Relaxed crystal structures

Ho2WO6 (P2/c), relaxed in r2SCAN:
{"group": "P2/c", "cell": {"a": 7.585, "b": 5.307, "c": 11.298, "beta": 104.62}, "sites": [["Ho", "2e", 0, 0.1819, 0.25], ["Ho", "2f", 0.5, 0.2376, 0.25], ["Ho", "4g", 0.2979, 0.3135, 0.9221], ["W", "4g", 0.221, 0.2461, 0.6131], ["O", "4g", 0.0107, 0.1419, 0.8878], ["O", "4g", 0.1336, 0.3477, 0.4513], ["O", "4g", 0.2108, 0.4857, 0.2287], ["O", "4g", 0.2856, 0.0362, 0.772], ["O", "4g", 0.3512, 0.0239, 0.07], ["O", "4g", 0.4374, 0.4625, 0.6035]]}

NaHoGeO4 (Pnma), relaxed in r2SCAN:
{"group": "Pnma", "cell": {"a": 11.363, "b": 6.406, "c": 5.252}, "sites": [["Na", "4a", 0, 0, 0], ["Ho", "4c", 0.2229, 0.25, 0.4959], ["Ge", "4c", 0.403, 0.25, 0.0552], ["O", "4c", 0.046, 0.25, 0.3247], ["O", "4c", 0.3897, 0.25, 0.7276], ["O", "8d", 0.1738, 0.5416, 0.7089]]}

CaHoGaO4 (Pnma), relaxed in r2SCAN:
{"group": "Pnma", "cell": {"a": 11.305, "b": 6.526, "c": 5.276}, "sites": [["Ca", "4a", 0, 0, 0], ["Ho", "4c", 0.2221, 0.25, 0.5023], ["Ga", "4c", 0.4021, 0.25, 0.0581], ["O", "4c", 0.0523, 0.25, 0.2952], ["O", "4c", 0.3985, 0.25, 0.7164], ["O", "8d", 0.1713, 0.5315, 0.729]]}
